Relaxed surfaces of GeIn4Te4 (Pa-3)

Miller indices refer to the conventional cell with roughly a = 13.3 Å. A slab's termination, or an adsorbate's site, needn't be the most stable one. Unless it was free, the lattice is the bulk crystal's, which may come from another functional.

A (111) slab (16 Ge, 64 In and 64 Te atoms), relaxed in r2SCAN+rVV10 with the first 66 atoms held:
144
Lattice="18.7479 0 0 9.374 16.2362 0 0 0 29.646" pbc="T T F"
Ge 20.63 6.499 11.765
In 18.681 8.306 11.831
Ge 14.061 11.356 11.765
In 20.962 12.025 11.831
In 16.6 12.141 11.831
Ge 21.552 14.617 11.765
Te 16.285 0.634 12.305
Te 1.78 1.816 12.305
Te 10.057 13.786 12.305
In 7.824 3.375 12.584
In 11.913 5.088 12.584
In 8.385 7.773 12.584
In 16.275 5.127 12.693
In 22.803 7.753 12.652
In 14.061 8.848 12.652
In 24.918 11.531 12.693
In 15.05 15.814 12.693
In 19.38 15.871 12.652
Te 18.748 10.824 13.06
Ge 9.374 5.412 13.302
In 20.231 4.478 13.446
In 12.511 12.712 13.446
In 23.502 15.281 13.446
In 0 0 13.684
Te 16.524 7.759 13.709
Te 22.514 10.431 13.709
Te 17.205 14.283 13.709
Te 6.126 1.875 14.235
Te 14.061 4.368 14.235
Te 7.935 9.993 14.235
Te 10.295 1.524 14.824
Te 17.827 3.888 14.822
Te 5.547 6.559 14.824
Te 12.281 8.153 14.824
Te 25.215 13.495 14.822
Te 13.201 15.089 14.822
Te 14.061 1.044 15.411
Te 3.248 3.537 15.411
Te 10.813 11.655 15.411
Te 20.291 7.366 15.938
Te 14.981 11.217 15.938
Te 20.972 13.889 15.938
In 9.374 5.412 15.962
In 7.891 0.934 16.2
In 13.994 6.367 16.2
In 6.237 8.936 16.2
Ge 0 0 16.344
Te 18.748 10.824 16.586
In 11.847 0.285 16.953
In 3.698 5.834 16.953
In 18.116 5.777 16.995
In 12.578 10.117 16.953
In 23.435 12.8 16.995
In 14.693 13.895 16.995
In 16.208 0.324 17.062
In 1.55 2.037 17.062
In 10.363 13.875 17.062
Te 7.594 3.596 17.341
Te 11.837 4.779 17.341
Te 8.691 7.862 17.341
In 20.895 9.507 17.815
In 16.533 9.623 17.815
In 18.815 13.342 17.815
Ge 15.943 7.031 17.881
Ge 23.435 10.292 17.881
Ge 16.865 15.149 17.881
Te 19.506 6.997 7.191
Te 15.055 12.081 7.191
Te 21.683 13.394 7.191
Te 10.713 0.888 7.476
Te 4.786 6.514 7.476
Te 12.623 8.834 7.476
Te 14.75 0.376 8.309
Te 2.325 3.275 8.309
Te 11.047 12.585 8.309
Te 0 0 8.697
In 17.541 6.311 8.873
In 18.748 10.824 8.931
In 23.26 12.036 8.873
In 15.443 14.126 8.873
In 10.233 2.985 9.209
In 6.843 5.881 9.209
In 21.361 6.031 9.159
In 11.046 7.37 9.209
In 13.291 10.957 9.159
In 21.592 15.484 9.159
Te 16.749 8.989 9.713
Te 21.336 10.011 9.713
Te 18.158 13.473 9.713
In 18.946 2.514 10.02
Ge 9.374 5.412 9.992
In 11.452 14.808 10.02
In 25.846 15.151 10.02
In 4.088 2.124 10.168
In 14.864 2.479 10.168
In 9.169 11.633 10.168
Ge 16.887 4.192 10.309
Ge 25.422 12.528 10.309
Ge 13.935 15.752 10.309
Te 8.455 1.247 10.846
Te 13.441 6.699 10.846
Te 6.226 8.291 10.846
Te 12.305 2.513 11.288
Te 5.398 4.323 11.288
Te 10.419 9.4 11.288
Te 3.976 1.089 18.358
Te 15.817 2.899 18.358
Te 8.329 12.248 18.358
Te 19.667 4.165 18.8
Te 12.522 13.357 18.8
Te 24.055 14.95 18.8
Ge 11.235 1.22 19.337
Ge 4.813 5.896 19.337
Ge 12.073 9.12 19.337
In 13.258 2.934 19.478
In 5.286 3.288 19.478
In 9.578 10.015 19.478
In 9.176 2.898 19.626
In 11.65 6.498 19.626
In 7.296 6.84 19.626
Ge 0 0 19.654
Te 19.338 8.176 19.933
Te 16.159 11.638 19.933
Te 20.747 12.659 19.933
In 17.888 2.427 20.437
In 26.45 14.278 20.437
In 11.905 15.767 20.437
In 15.904 6.164 20.487
In 24.205 10.691 20.487
In 16.134 15.617 20.487
In 18.748 10.824 20.715
In 22.053 7.522 20.773
In 14.236 9.613 20.773
In 19.955 15.337 20.773
Te 9.374 5.412 20.949
Te 7.049 2.137 21.337
Te 13.372 5.036 21.337
Te 7.7 9.063 21.337
Te 17.409 4.524 22.17
Te 24.873 12.814 22.17
Te 13.962 15.134 22.17
Te 15.813 8.254 22.455
Te 22.441 9.568 22.455
Te 17.989 14.651 22.455

A (100) slab (8 Ge, 32 In and 32 Te atoms), relaxed in r2SCAN+rVV10 with the first 24 atoms held:
72
Lattice="13.2568 0 0 0 13.2568 0 0 0 26.2923" pbc="T T F"
Te 12.292 3.146 10.966
Te 7.593 9.775 10.966
Ge 7.96 1.331 11.815
Ge 11.926 7.96 11.815
Te 5.611 5.611 12.128
Te 1.018 12.239 12.128
Te 3.146 2.18 12.182
Te 3.482 8.809 12.182
In 2.844 5.976 12.399
In 3.784 12.605 12.399
In 5.882 2.844 12.494
In 0.747 9.473 12.494
In 12.51 3.784 13.798
In 7.375 10.412 13.798
In 9.473 0.652 13.893
In 10.412 7.281 13.893
Te 9.775 4.448 14.111
Te 10.111 11.076 14.111
Te 12.239 1.018 14.164
Te 7.646 7.646 14.164
Ge 1.331 5.297 14.477
Ge 5.297 11.926 14.477
Te 5.664 3.482 15.326
Te 0.964 10.111 15.326
Te 12.603 5.566 7.312
Te 7.282 12.194 7.312
Ge 1.608 1.099 7.541
Te 9.917 2.469 7.501
Ge 5.02 7.728 7.541
Te 9.968 9.098 7.501
In 12.791 2.68 7.998
In 10.143 6.409 8.044
In 7.094 9.309 7.998
In 9.742 13.037 8.044
Te 5.765 3.005 8.658
Te 0.863 9.633 8.658
In 5.742 5.766 9.243
In 0.887 12.395 9.243
In 3.056 2.534 9.295
In 3.573 9.162 9.295
Te 2.293 5.484 9.685
Te 4.335 12.113 9.685
Te 8.702 5.733 10.235
Te 11.183 12.362 10.235
In 12.832 5.93 10.26
In 7.053 12.559 10.26
In 9.454 2.979 10.361
In 10.431 9.608 10.361
In 2.826 3.649 15.931
In 3.803 10.277 15.931
In 6.204 0.698 16.032
In 0.424 7.327 16.032
Te 2.073 0.895 16.057
Te 4.555 7.524 16.057
Te 8.921 1.144 16.607
Te 10.964 7.772 16.607
In 12.37 0.862 17.05
In 9.684 4.094 16.997
In 7.515 7.491 17.05
In 10.201 10.723 16.997
Te 12.394 3.624 17.634
Te 7.491 10.252 17.634
In 3.515 0.22 18.249
In 3.114 6.848 18.249
In 6.163 3.948 18.295
In 0.466 10.577 18.295
Te 3.289 4.159 18.792
Ge 8.237 5.529 18.751
Te 3.339 10.787 18.792
Ge 11.648 12.158 18.751
Te 5.974 1.062 18.98
Te 0.654 7.691 18.98

A (210) slab (16 Ge, 64 In and 64 Te atoms), relaxed in r2SCAN+rVV10 with the first 48 atoms held:
144
Lattice="13.2568 0 0 0 29.643 0 0 0 25.9404" pbc="T T F"
In 12.605 5.174 11.03
In 7.281 19.996 11.03
Te 0.964 14.429 11.131
Te 5.664 29.25 11.131
Te 9.775 1.127 11.451
Te 10.111 15.948 11.451
Te 5.611 3.419 11.605
Te 1.018 18.241 11.605
In 3.761 13.939 11.688
In 2.867 28.761 11.688
Ge 5.297 8.298 11.792
Ge 1.331 23.119 11.792
In 2.844 3.341 12.053
Te 7.593 12.4 12.145
In 10.39 13.139 12.088
In 3.784 18.162 12.053
Te 12.292 27.222 12.145
In 9.496 27.961 12.088
Ge 1.331 1.178 12.375
Te 10.111 9.005 12.387
Ge 5.297 16 12.375
Te 9.775 23.827 12.387
In 7.375 9.582 12.842
In 12.51 24.403 12.842
In 0.747 11.169 13.099
In 5.882 25.99 13.099
Ge 11.926 4.75 13.565
Te 3.482 11.745 13.553
Ge 7.96 19.572 13.565
Te 3.146 26.566 13.553
Te 0.964 8.35 13.795
Te 5.664 23.171 13.795
In 10.412 2.588 13.888
In 3.761 7.611 13.853
In 9.473 17.409 13.888
In 2.867 22.432 13.853
Ge 11.926 12.453 14.149
Ge 7.96 27.274 14.149
Te 7.646 2.509 14.336
In 10.39 6.811 14.252
Te 12.239 17.331 14.336
In 9.496 21.633 14.252
Te 3.482 4.802 14.489
Te 3.146 19.624 14.489
Te 7.593 6.321 14.809
Te 12.292 21.143 14.809
In 0.652 0.754 14.91
In 5.976 15.576 14.91
Ge 7.936 1.985 7.384
Ge 11.949 16.807 7.384
Te 3.281 8.541 7.645
Te 3.348 23.362 7.645
Te 6.057 5.409 7.875
In 5.988 8.331 7.874
Te 0.572 20.23 7.875
In 0.64 23.152 7.874
Ge 8.248 9.616 7.998
Ge 11.637 24.437 7.998
Te 7.573 14.269 8.201
Te 12.312 29.091 8.201
In 9.499 0.029 8.403
Te 3.113 1.913 8.364
In 10.386 14.85 8.403
Te 3.515 16.735 8.364
In 3.495 4.593 8.639
In 3.133 19.414 8.639
Te 12.273 3.313 8.961
Te 12.061 7.104 8.985
Te 7.612 18.135 8.961
Te 7.824 21.925 8.985
In 5.892 1.844 9.146
In 9.379 3.388 9.136
In 0.737 16.666 9.146
In 10.506 18.209 9.136
Te 10.904 12.171 9.331
Te 8.982 26.993 9.331
In 7.175 11.655 9.369
Te 4.295 12.349 9.355
In 12.71 26.477 9.369
Te 2.333 27.171 9.355
In 0.4 12.237 9.628
In 6.229 27.058 9.628
In 9.571 8.016 9.703
In 10.314 22.837 9.703
In 3.684 9.704 10.184
In 2.945 24.526 10.184
In 12.6 1.02 10.574
Te 0.847 9.748 10.569
In 7.286 15.841 10.574
Te 5.781 24.569 10.569
In 6.174 6.025 10.725
In 0.455 20.846 10.725
Te 2.2 5.82 10.772
Te 4.429 20.642 10.772
Te 8.919 5.436 11.048
Te 10.966 20.258 11.048
Te 4.338 0.492 14.893
Te 2.291 15.314 14.893
Te 11.057 0.108 15.168
In 12.802 14.725 15.215
Te 8.828 14.93 15.168
In 7.083 29.547 15.215
In 0.657 4.909 15.366
Te 7.476 11.002 15.371
In 5.971 19.73 15.366
Te 12.41 25.824 15.371
In 10.312 11.046 15.756
In 9.573 25.868 15.756
In 2.943 12.735 16.237
In 3.686 27.556 16.237
In 7.028 8.513 16.312
In 12.857 23.335 16.312
Te 10.924 8.401 16.585
Te 4.275 8.579 16.61
In 0.547 9.095 16.571
Te 8.961 23.222 16.585
Te 2.353 23.401 16.61
In 6.082 23.916 16.571
In 3.878 2.541 16.804
In 7.365 4.084 16.794
In 2.75 17.362 16.804
In 12.52 18.906 16.794
Te 0.984 2.616 16.979
Te 5.433 13.646 16.956
Te 5.645 17.437 16.979
Te 1.196 28.468 16.956
In 9.761 1.336 17.301
In 10.124 16.157 17.301
In 3.758 5.9 17.538
In 2.871 20.722 17.538
Te 10.144 4.015 17.577
Te 9.742 18.837 17.577
Te 0.944 6.481 17.739
Te 5.684 21.302 17.739
Ge 1.62 11.134 17.942
Ge 5.008 25.956 17.942
Te 7.2 0.52 18.066
In 12.617 12.419 18.066
Te 12.685 15.341 18.066
In 7.269 27.241 18.066
Te 9.909 12.209 18.295
Te 9.976 27.031 18.295
Ge 5.32 3.943 18.556
Ge 1.308 18.765 18.556

A (211) slab (16 Ge, 64 In and 64 Te atoms), relaxed in r2SCAN+rVV10 with the first 52 atoms held:
144
Lattice="18.7479 0 0 0 22.9614 0 0 0 25.3682" pbc="T T F"
In 7.891 9.351 10.685
Te 3.248 12.068 10.809
In 9.441 5.204 10.933
In 6.17 20.511 10.912
Te 0 19.722 11.022
Ge 2.804 0.769 11.065
Te 17.888 3.828 11.125
In 11.847 8.488 11.179
In 16.208 8.488 11.295
Te 5.547 15.113 11.263
Te 10.057 22.767 11.297
Te 3.766 19.135 11.502
Ge 7.491 6.885 11.597
Te 12.281 16.616 11.795
Te 3.144 4.941 11.932
In 1.55 10.104 11.866
Te 7.935 18.547 11.853
In 9.374 13.652 11.954
In 12.511 21.374 12.015
In 15.05 1.588 12.339
In 0.632 1.655 12.319
Te 6.911 2.712 12.325
Te 14.744 6.345 12.428
In 13.994 14.473 12.496
Te 7.594 11.48 12.649
Te 1.543 15.502 12.582
Te 11.154 3.828 12.719
Te 17.205 22.767 12.786
In 4.754 0.834 12.872
Te 4.004 8.962 12.94
Te 11.837 12.595 13.043
In 3.698 13.72 13.029
In 18.116 13.652 13.049
In 9.374 1.655 13.414
Te 15.604 10.366 13.436
In 6.237 16.895 13.353
In 17.198 5.204 13.502
Te 10.813 19.722 13.515
Te 6.467 21.653 13.574
Ge 11.256 8.422 13.771
Te 14.981 19.134 13.866
Te 13.201 0.195 14.105
In 2.539 6.819 14.073
Te 8.691 15.502 14.071
In 6.901 6.819 14.189
Te 0.86 11.48 14.243
Ge 15.943 14.539 14.303
Te 0 18.547 14.346
In 9.307 10.104 14.435
In 12.578 17.758 14.457
Te 15.5 3.239 14.559
In 10.857 5.957 14.683
In 13.61 7.471 7.145
Te 11.036 22.832 7.186
Te 16.726 18.988 7.32
Te 2.487 20.251 7.527
Te 1.596 4.976 7.846
Te 15.715 5.036 7.808
In 17.981 7.063 7.781
Te 13.947 16.453 7.847
Te 6.175 17.854 7.79
Te 10.063 18.989 8.156
Te 18.091 0.461 8.449
In 12.304 20.658 8.444
Te 5.502 3.837 8.468
Te 6.154 9.897 8.523
In 0.454 18.564 8.465
In 8.718 21.493 8.461
In 16.122 2.315 8.796
Te 9.298 3.285 8.769
Ge 6.179 22.187 8.767
Te 3.962 8.078 8.857
In 8.077 12.282 8.905
In 11.987 14.947 9.262
Ge 1.747 16.358 9.328
In 16.836 21.016 9.284
In 3.017 2.915 9.414
Te 11.589 6.335 9.368
In 15.788 14.759 9.433
In 11.39 1.54 9.497
Te 10.26 10.233 9.459
Ge 9.373 14.628 9.479
In 8.189 16.999 9.485
Te 14.234 9.301 9.558
In 4.26 17.086 9.601
In 7.066 1.644 9.675
Te 13.819 12.909 10.034
In 1.335 13.906 9.969
Ge 13.859 2.292 10.127
In 13.961 4.913 10.146
Ge 14.271 20.65 10.15
In 2.28 21.234 10.114
In 5.311 6.079 10.292
Te 17.675 12.583 10.279
In 14.368 18.022 10.283
In 1.054 5.922 10.372
Te 16.619 16.637 11.259
Ge 0.005 8.049 11.494
Ge 18.743 7.258 13.874
Te 2.129 21.632 14.109
In 17.694 9.386 14.996
Te 1.073 2.724 15.089
In 13.437 9.229 15.076
In 4.38 20.247 15.085
In 4.787 10.395 15.222
Ge 4.889 13.016 15.241
Ge 4.477 17.619 15.218
Te 4.929 2.399 15.334
In 16.468 17.035 15.254
In 17.413 1.401 15.399
In 11.682 13.664 15.693
Te 4.514 6.006 15.81
In 14.488 21.183 15.767
In 2.96 0.549 15.935
Ge 9.375 0.679 15.889
Te 8.488 5.074 15.909
In 7.358 13.768 15.871
In 10.559 21.27 15.883
Te 7.159 8.972 16.001
In 15.731 12.393 15.954
Ge 17.001 21.911 16.04
In 6.76 0.361 16.106
In 1.912 17.253 16.084
In 10.671 3.026 16.463
Te 14.786 7.229 16.511
Te 9.45 12.022 16.599
In 2.626 12.993 16.572
Ge 12.569 16.082 16.601
Te 12.594 5.411 16.846
Te 13.246 11.47 16.9
Te 0.657 14.847 16.919
In 10.03 16.776 16.907
In 6.444 17.611 16.924
In 18.293 19.705 16.904
Te 8.685 19.28 17.213
Te 17.152 10.332 17.523
Te 4.801 21.816 17.521
In 0.767 8.245 17.587
Te 3.033 10.272 17.56
Te 12.573 20.415 17.579
Te 16.261 18.018 17.841
Te 2.022 19.281 18.048
In 5.138 7.837 18.223
Te 7.712 15.437 18.182

A (311) slab (24 Ge, 96 In and 96 Te atoms), relaxed in r2SCAN+rVV10 with the first 78 atoms held:
216
Lattice="18.7479 0 0 9.374 31.0899 0 0 0 26.533" pbc="T T F"
Te 5.547 13.245 11.167
In 11.521 22.817 11.225
In 20.962 19.477 11.253
In 16.6 19.578 11.31
In 7.16 22.918 11.283
Te 22.575 29.15 11.369
In 17.198 3.098 11.647
In 9.374 11.687 11.593
Te 4.004 6.897 11.748
Te 18.748 17.826 11.732
Ge 14.061 23.468 11.669
Te 11.598 27.556 11.749
In 6.17 18.622 11.761
Te 7.594 9.427 11.899
Te 12.281 14.633 11.952
Te 22.514 17.165 12.103
In 14.061 26.088 12.132
Te 15.5 0.979 12.346
In 13.994 12.401 12.27
Te 7.935 16.524 12.346
In 2.539 4.589 12.49
Ge 11.256 6.22 12.472
Te 15.604 8.193 12.481
Te 11.837 10.456 12.482
Te 20.291 13.399 12.534
Te 10.057 20.776 12.533
Ge 21.552 21.765 12.472
In 6.901 4.569 12.605
Te 0.921 0.384 12.685
In 18.116 11.496 12.672
In 3.698 11.566 12.664
In 19.737 26.99 12.721
In 24.067 27.041 12.672
In 10.857 3.634 12.941
In 12.511 19.28 12.998
Te 14.061 30.767 12.96
Te 17.888 24.767 13.063
In 9.441 26.156 13.114
Ge 18.748 4.518 13.275
Ge 18.748 29.399 13.258
In 9.307 7.76 13.419
Te 19.608 9.149 13.47
In 6.237 14.637 13.535
Te 4.687 3.149 13.573
In 26.639 30.282 13.592
Te 8.453 2.442 13.848
In 17.759 6.926 13.812
In 13.429 6.875 13.861
In 15.05 22.35 13.869
In 19.38 22.42 13.861
In 11.847 29.347 13.928
Te 8.691 13.14 14
Te 17.205 20.517 13.999
In 16.208 29.327 14.043
Ge 15.943 12.151 14.061
Te 25.659 23.46 14.051
Te 21.892 25.724 14.052
Ge 26.239 27.696 14.061
Te 12.621 1.847 14.187
Te 10.813 17.392 14.187
In 23.502 21.516 14.263
In 4.687 7.828 14.401
Te 14.981 16.752 14.43
Te 6.467 19.283 14.581
Te 11.154 24.49 14.634
Te 7.15 6.36 14.784
In 12.578 15.294 14.772
Te 18.748 16.09 14.801
Te 14.744 27.02 14.785
Ge 4.687 10.448 14.864
In 9.374 22.23 14.94
In 20.298 30.819 14.886
Te 14.921 4.766 15.164
In 20.895 14.338 15.223
In 11.588 10.998 15.25
In 7.226 11.099 15.308
In 16.533 14.439 15.28
Te 13.201 20.671 15.366
Te 14.96 21.392 7.148
Ge 14.475 0.742 7.542
Te 17.037 24.729 7.64
Te 6.285 9.628 7.674
Te 11.634 4.837 7.854
Te 16.937 17.723 7.855
Te 21.802 23.084 7.915
Te 8.548 27.607 7.914
Te 14.025 15.018 7.976
Te 12.413 25.489 7.977
Ge 20.729 14.811 8.125
In 21.692 30.371 8.077
In 8.592 10.956 8.245
Ge 12.238 30.497 8.163
Te 14.2 7.719 8.335
Te 6.11 16.672 8.318
In 14.97 26.246 8.332
Te 10.152 8.515 8.411
Te 21.389 18.817 8.414
In 18.694 19.709 8.401
In 11.323 28.022 8.368
Te 19.155 29.384 8.491
Te 10.967 21.68 8.557
In 23.248 20.964 8.677
In 13.271 20.088 8.796
In 13.493 2.84 8.93
Ge 18.681 7.216 8.928
In 22.133 27.465 8.861
Te 17.935 2.287 9.02
In 12.054 13.308 9.186
Te 10.493 17.429 9.21
In 19.396 4.737 9.263
In 15.862 13.096 9.271
In 9.537 3.98 9.4
In 7.597 7.897 9.431
Ge 9.417 13.181 9.365
In 18.743 16.073 9.402
In 15.564 22.998 9.371
In 20.355 12.599 9.494
Te 6.852 0.817 9.568
Te 13.887 11.174 9.608
In 9.154 19.785 9.59
Te 17.892 11.123 9.726
In 8.287 15.653 9.65
In 5.637 3.33 9.817
In 22.768 15.413 9.769
In 10.254 31.074 9.824
In 24.524 30.714 9.872
Te 2.885 3.035 9.979
In 16.225 6.812 9.991
In 12.078 6.927 9.96
Ge 7.361 5.282 10.08
Te 3.258 10.337 10.093
Ge 6.678 20.596 10.119
Te 19.997 25.913 10.107
Te 18.117 21.756 10.196
Te 26.84 29.051 10.189
In 13.925 30.097 10.166
Te 24.262 25.212 10.463
Te 15.732 27.827 10.504
Te 10.983 1.897 10.608
In 14.263 16.284 10.579
In 21.784 23.797 10.693
Te 9.378 24.6 10.69
In 20.254 8.222 10.851
Ge 14.077 18.87 10.948
In 18.577 30.686 10.923
Te 14.749 4.466 10.965
Te 16.641 14.881 11.269
Te 20.855 19.035 15.264
In 18.918 3.23 15.61
Ge 4.671 15.046 15.585
Te 22.747 29.45 15.568
In 17.242 25.694 15.682
Te 9.37 9.316 15.843
In 15.712 10.119 15.84
Te 17.139 0.929 15.925
Te 3.016 6.089 16.029
In 23.233 17.632 15.954
Te 13.234 8.704 16.07
Te 10.655 4.865 16.344
Te 19.379 12.16 16.337
In 4.822 3.819 16.367
Te 17.499 8.003 16.426
Ge 12.07 13.32 16.414
Te 15.49 23.58 16.44
In 21.271 27.104 16.542
Ge 11.387 28.634 16.453
In 25.418 26.989 16.573
Te 15.863 30.881 16.554
In 8.494 2.842 16.709
In 12.971 3.202 16.661
In 13.111 30.586 16.716
In 14.728 18.503 16.764
Te 19.603 22.794 16.807
In 9.594 14.131 16.943
In 10.461 18.264 16.883
Te 23.609 22.742 16.925
Te 2.522 2.009 16.965
In 17.141 21.318 17.039
In 18.753 17.843 17.131
In 11.151 26.02 17.102
In 9.211 29.937 17.133
In 21.931 10.919 17.162
Ge 9.331 20.735 17.168
Te 8.255 16.487 17.323
In 6.694 20.609 17.347
In 21.634 20.82 17.262
In 18.099 29.179 17.27
Te 10.187 0.54 17.513
Ge 18.815 26.7 17.605
In 24.002 31.077 17.603
In 15.363 6.451 17.672
In 5.477 13.828 17.737
In 14.248 12.952 17.856
Te 18.341 4.532 18.042
Te 7.781 12.236 17.976
In 18.802 14.208 18.132
Te 16.106 15.1 18.119
Te 8.596 25.401 18.122
In 7.425 5.894 18.165
In 3.778 7.67 18.201
Te 12.638 17.244 18.215
Te 23.296 26.197 18.198
In 10.155 22.96 18.288
Ge 6.51 3.42 18.37
Ge 16.767 19.105 18.408
In 15.804 3.545 18.456
Te 10.2 6.31 18.619
Te 6.335 8.427 18.556
Te 15.694 10.832 18.618
Te 23.471 18.898 18.557
Te 20.558 16.193 18.678
Te 25.861 29.079 18.679
Te 20.458 9.187 18.893
Te 12.463 24.289 18.859
Ge 13.647 2.084 18.991
Te 3.788 12.524 19.385

A (211) slab (16 Ge, 64 In and 64 Te atoms), relaxed in r2SCAN+rVV10 with the first 52 atoms held:
144
Lattice="18.7479 0 0 0 22.9614 0 0 0 25.3682" pbc="T T F"
In 17.265 1.697 10.685
Te 12.621 4.415 10.809
In 15.544 12.858 10.912
In 0.067 20.511 10.933
Te 9.374 12.068 11.022
Ge 12.178 16.076 11.065
Te 8.514 19.135 11.125
In 2.473 0.834 11.179
In 6.834 0.834 11.295
Te 14.921 7.459 11.263
Te 0.683 15.113 11.297
Te 13.14 11.481 11.502
Ge 16.865 22.193 11.597
Te 2.907 8.962 11.795
In 10.924 2.45 11.866
Te 17.308 10.893 11.853
Te 12.518 20.249 11.932
In 0 5.998 11.954
In 3.137 13.72 12.015
In 5.676 16.895 12.339
In 10.006 16.963 12.319
Te 16.285 18.02 12.325
Te 5.37 21.653 12.428
In 4.62 6.819 12.496
Te 16.968 3.826 12.649
Te 10.917 7.849 12.582
Te 1.78 19.135 12.719
Te 7.831 15.113 12.786
Te 13.378 1.308 12.94
In 14.128 16.142 12.872
Te 2.463 4.941 13.043
In 8.742 5.998 13.049
In 13.072 6.066 13.029
Te 6.23 2.712 13.436
In 15.611 9.241 13.353
In 0 16.963 13.414
Te 1.439 12.068 13.515
In 7.824 20.511 13.502
Te 15.841 13.999 13.574
Ge 1.882 0.769 13.771
Te 5.608 11.48 13.866
Te 18.065 7.849 14.071
Te 3.827 15.502 14.105
In 11.913 22.127 14.073
Te 10.234 3.826 14.243
In 16.275 22.127 14.189
Ge 6.569 6.885 14.303
Te 9.374 10.893 14.346
In 18.681 2.45 14.435
In 3.204 10.104 14.457
Te 6.126 18.547 14.559
In 1.483 21.265 14.683
Te 10.893 3.961 6.953
In 4.328 22.756 7.139
Te 1.626 15.234 7.19
Te 11.607 12.417 7.495
Te 4.588 8.796 7.828
Te 15.443 10.141 7.783
Te 10.651 19.608 7.836
Te 6.54 20.628 8.04
Te 0.669 11.368 8.235
In 2.888 13.078 8.398
Te 13.335 0.319 8.498
In 18.075 13.886 8.494
Te 14.869 19.177 8.507
In 10.909 1.743 8.602
Te 15.656 2.842 8.605
Te 8.643 15.78 8.557
In 17.697 4.65 8.83
Ge 15.529 14.562 8.787
In 6.824 17.894 8.764
Te 18.672 18.581 8.769
In 10.305 10.478 8.953
In 10.684 5.599 9.17
In 2.608 7.311 9.267
In 6.422 7.028 9.427
In 12.417 18.155 9.397
Te 2.185 21.65 9.369
Te 0.918 2.532 9.461
Ge 0.001 6.992 9.477
In 17.468 9.32 9.491
In 2.052 16.903 9.54
Te 4.814 1.649 9.589
In 13.591 9.353 9.654
In 16.419 16.99 9.666
Ge 11.206 8.143 9.757
Te 4.396 5.249 10.017
In 7.348 13.804 9.998
Ge 4.819 12.905 10.132
In 11.665 13.602 10.072
Ge 4.547 17.626 10.093
In 4.601 20.265 10.106
In 10.448 21.182 10.126
In 4.949 10.297 10.301
In 14.587 21.462 10.332
Te 8.25 4.911 10.403
Ge 9.42 0.67 10.53
Te 7.314 9.043 11.064
Te 11.434 13.918 14.304
Ge 9.328 22.291 14.838
In 4.161 1.499 15.037
Te 10.498 18.05 14.966
In 13.799 12.664 15.067
In 8.3 1.779 15.242
Ge 13.929 10.056 15.236
In 14.147 2.696 15.262
Ge 14.201 5.335 15.275
In 7.083 9.359 15.296
In 11.4 9.158 15.37
Te 14.352 17.713 15.352
Ge 7.542 14.819 15.611
In 2.329 5.972 15.702
In 5.157 13.608 15.714
In 16.696 6.058 15.828
Te 13.934 21.312 15.779
In 1.28 13.641 15.877
In 12.325 15.933 15.941
Ge -0.001 15.969 15.891
Te 17.83 20.43 15.907
Te 16.563 1.311 15.999
In 6.331 4.807 15.971
In 16.14 15.651 16.101
In 8.064 17.362 16.198
In 8.443 12.483 16.415
In 1.051 18.311 16.538
Te 0.076 4.381 16.599
In 11.923 5.068 16.604
Ge 3.219 8.4 16.582
Te 10.105 7.182 16.811
Te 3.091 20.119 16.763
In 7.839 21.219 16.766
Te 3.879 3.784 16.862
In 0.672 9.076 16.875
Te 5.413 22.642 16.87
In 15.86 9.883 16.971
Te 18.079 11.593 17.133
Te 12.208 2.334 17.329
Te 8.097 3.354 17.532
Te 14.16 14.165 17.541
Te 3.305 12.82 17.585
Te 7.141 10.544 17.873
In 14.42 0.205 18.229
Te 17.121 7.727 18.178
Te 7.854 19 18.415
